Relaxed crystal structures

Sc3HfC3 (Pm-3m), relaxed in r2SCAN+rVV10:
{"group": "Pm-3m", "cell": {"a": 4.628}, "sites": [["Hf", "1a", 0, 0, 0], ["Sc", "3c", 0, 0.5, 0.5], ["C", "3d", 0.5, 0, 0]]}

Sc3HfC3 (I4132), relaxed in r2SCAN+rVV10:
{"group": "I4_132", "cell": {"a": 9.377}, "sites": [["Hf", "8b", 0.875, 0.875, 0.875], ["Sc", "24g", 0.125, 0.1372, 0.3872], ["C", "24h", 0.125, 0.3742, 0.8758]]}

Sc3HfC3 (I4132), relaxed in LDA:
{"group": "I4_132", "cell": {"a": 9.23}, "sites": [["Hf", "8b", 0.875, 0.875, 0.875], ["Sc", "24g", 0.125, 0.1366, 0.3866], ["C", "24h", 0.125, 0.3739, 0.8761]]}

ScHf3C3 (P2/m), relaxed in r2SCAN+rVV10:
{"group": "P2/m", "cell": {"a": 10.863, "b": 3.295, "c": 11.371, "beta": 100.38}, "sites": [["Sc", "2n", 0.1236, 0.5, 0.9427], ["Sc", "2m", 0.1323, 0, 0.1805], ["Hf", "2n", 0.1248, 0.5, 0.4429], ["Hf", "2m", 0.1341, 0, 0.683], ["Hf", "2m", 0.3724, 0, 0.0559], ["Hf", "2n", 0.3637, 0.5, 0.3161], ["Hf", "2m", 0.3759, 0, 0.5578], ["Hf", "2n", 0.3673, 0.5, 0.816], ["C", "1a", 0, 0, 0], ["C", "1c", 0, 0, 0.5], ["C", "1e", 0.5, 0.5, 0], ["C", "1h", 0.5, 0.5, 0.5], ["C", "2n", 0.2579, 0.5, 0.1288], ["C", "2m", 0.2518, 0, 0.3753], ["C", "2n", 0.2493, 0.5, 0.626], ["C", "2m", 0.255, 0, 0.8709]]}

ScZr3C3 (P2/m), relaxed in r2SCAN+rVV10:
{"group": "P2/m", "cell": {"a": 11.018, "b": 3.34, "c": 11.53, "beta": 100.38}, "sites": [["Sc", "2n", 0.1231, 0.5, 0.9442], ["Sc", "2m", 0.1322, 0, 0.1791], ["Zr", "2n", 0.1246, 0.5, 0.4429], ["Zr", "2m", 0.1336, 0, 0.6832], ["Zr", "2m", 0.3719, 0, 0.056], ["Zr", "2n", 0.3627, 0.5, 0.3155], ["Zr", "2m", 0.3753, 0, 0.5571], ["Zr", "2n", 0.3657, 0.5, 0.8168], ["C", "1a", 0, 0, 0], ["C", "1c", 0, 0, 0.5], ["C", "1e", 0.5, 0.5, 0], ["C", "1h", 0.5, 0.5, 0.5], ["C", "2n", 0.2548, 0.5, 0.1282], ["C", "2m", 0.2516, 0, 0.3741], ["C", "2n", 0.248, 0.5, 0.6262], ["C", "2m", 0.254, 0, 0.872]]}

ScZr3C3 (C2/m), relaxed in r2SCAN+rVV10:
{"group": "C2/m", "cell": {"a": 5.766, "b": 10.014, "c": 21.817, "beta": 94.84}, "sites": [["Sc", "4i", 0.7076, 0, 0.0693], ["Sc", "8j", 0.1787, 0.1566, 0.067], ["Zr", "4i", 0.0774, 0, 0.1877], ["Zr", "8j", 0.5522, 0.1753, 0.1853], ["Zr", "4i", 0.4228, 0, 0.313], ["Zr", "8j", 0.9433, 0.1741, 0.3147], ["Zr", "4i", 0.7959, 0, 0.4328], ["Zr", "8j", 0.315, 0.1599, 0.4351], ["C", "2a", 0, 0, 0], ["C", "4i", 0.3771, 0, 0.1256], ["C", "8j", 0.374, 0.3322, 0.1255], ["C", "8j", 0.7486, 0.3338, 0.2498], ["C", "4i", 0.1264, 0, 0.3763], ["C", "8j", 0.122, 0.3331, 0.376], ["C", "2d", 0.5, 0, 0.5]]}

Sc3BC3 (P4/mmm), relaxed in r2SCAN+rVV10:
{"group": "P4/mmm", "cell": {"a": 3.331, "c": 7.726}, "sites": [["Sc", "1a", 0, 0, 0], ["Sc", "2h", 0.5, 0.5, 0.2811], ["B", "1b", 0, 0, 0.5], ["C", "1c", 0.5, 0.5, 0], ["C", "2g", 0, 0, 0.3119]]}

ScZr3C3 (P2/m), relaxed in r2SCAN+rVV10:
{"group": "P2/m", "cell": {"a": 5.758, "b": 10.001, "c": 11.041, "beta": 100.23}, "sites": [["Sc", "2m", 0.3636, 0, 0.1339], ["Sc", "4o", 0.8828, 0.1569, 0.1291], ["Zr", "2n", 0.8634, 0.5, 0.1349], ["Zr", "4o", 0.3818, 0.3385, 0.1311], ["Zr", "2m", 0.1087, 0, 0.3728], ["Zr", "2n", 0.6113, 0.5, 0.3754], ["Zr", "4o", 0.6304, 0.1731, 0.3703], ["Zr", "4o", 0.1307, 0.3247, 0.3706], ["C", "1a", 0, 0, 0], ["C", "1e", 0.5, 0.5, 0], ["C", "2m", 0.7492, 0, 0.2513], ["C", "4o", 0.7456, 0.3341, 0.2481], ["C", "2n", 0.2509, 0.5, 0.2475], ["C", "4o", 0.2502, 0.1699, 0.2495], ["C", "2l", 0.5, 0.3336, 0.5], ["C", "2k", 0, 0.166, 0.5]]}

Sc3TaC3 (C2/m), relaxed in r2SCAN+rVV10:
{"group": "C2/m", "cell": {"a": 10.735, "b": 3.246, "c": 11.362, "beta": 100.35}, "sites": [["Sc", "4i", 0.3899, 0, 0.068], ["Sc", "4i", 0.1163, 0, 0.1983], ["Sc", "4i", 0.8751, 0, 0.323], ["Ta", "4i", 0.6239, 0, 0.4386], ["C", "2a", 0, 0, 0], ["C", "4i", 0.501, 0, 0.2561], ["C", "4i", 0.2449, 0, 0.3821], ["C", "2c", 0, 0, 0.5]]}

ScZr3C3 (C2/m), relaxed in r2SCAN+rVV10:
{"group": "C2/m", "cell": {"a": 5.771, "b": 9.982, "c": 21.886, "beta": 95.08}, "sites": [["Sc", "4i", 0.6907, 0, 0.0704], ["Sc", "8j", 0.1901, 0.1665, 0.0683], ["Zr", "4i", 0.0791, 0, 0.1864], ["Zr", "8j", 0.555, 0.1745, 0.1863], ["Zr", "4i", 0.4244, 0, 0.3157], ["Zr", "8j", 0.9462, 0.1738, 0.3137], ["Zr", "4i", 0.8269, 0, 0.4347], ["Zr", "8j", 0.3046, 0.1739, 0.4365], ["C", "4i", 0.3748, 0, 0.125], ["C", "8j", 0.3767, 0.3325, 0.1249], ["C", "8j", 0.7511, 0.3334, 0.2501], ["C", "4i", 0.1258, 0, 0.3753], ["C", "8j", 0.1255, 0.3314, 0.3752], ["C", "4h", 0, 0.1665, 0.5]]}

ScZr3C3 (Cm), relaxed in r2SCAN+rVV10:
{"group": "Cm", "cell": {"a": 5.762, "b": 10.001, "c": 11.037, "beta": 100.12}, "sites": [["Sc", "2a", 0.364, 0, 0.133], ["Sc", "4b", 0.1169, 0.1596, 0.8704], ["Zr", "4b", 0.8838, 0.1596, 0.1311], ["Zr", "2a", 0.634, 0, 0.8631], ["Zr", "2a", 0.1127, 0, 0.3751], ["Zr", "2a", 0.8923, 0, 0.6264], ["Zr", "4b", 0.629, 0.1733, 0.3714], ["Zr", "4b", 0.3667, 0.1756, 0.6295], ["C", "2a", 0.9907, 0, 0.0012], ["C", "2a", 0.7546, 0, 0.2482], ["C", "2a", 0.2541, 0, 0.7506], ["C", "4b", 0.7448, 0.3304, 0.2483], ["C", "4b", 0.2468, 0.3351, 0.7504], ["C", "4b", 0.4994, 0.3339, 0.5009]]}

Sc3TaC3 (R3m), relaxed in r2SCAN+rVV10:
{"group": "R3m", "cell": {"a": 3.248, "c": 32.49}, "sites": [["Sc", "3a", 0, 0, 0], ["Sc", "3a", 0, 0, 0.4919], ["Sc", "3a", 0, 0, 0.2358], ["Ta", "3a", 0, 0, 0.7453], ["C", "3a", 0, 0, 0.3708], ["C", "3a", 0, 0, 0.1142], ["C", "3a", 0, 0, 0.8685]]}

Sc3TaC3 (I4132), relaxed in r2SCAN+rVV10:
{"group": "I4_132", "cell": {"a": 9.187}, "sites": [["Ta", "8b", 0.875, 0.875, 0.875], ["Sc", "24g", 0.125, 0.134, 0.384], ["C", "24h", 0.125, 0.3791, 0.8709]]}

Sc3TaC3 (P21/m), relaxed in r2SCAN+rVV10:
{"group": "P2_1/m", "cell": {"a": 6.526, "b": 3.231, "c": 9.187, "beta": 89.55}, "sites": [["Sc", "2e", 0.86, 0.25, 0.1346], ["Sc", "2e", 0.3919, 0.25, 0.127], ["Sc", "2e", 0.875, 0.25, 0.6169], ["Ta", "2e", 0.3772, 0.25, 0.6227], ["C", "2e", 0.3726, 0.25, 0.8705], ["C", "2e", 0.8621, 0.25, 0.3734], ["C", "2e", 0.3827, 0.25, 0.3786]]}
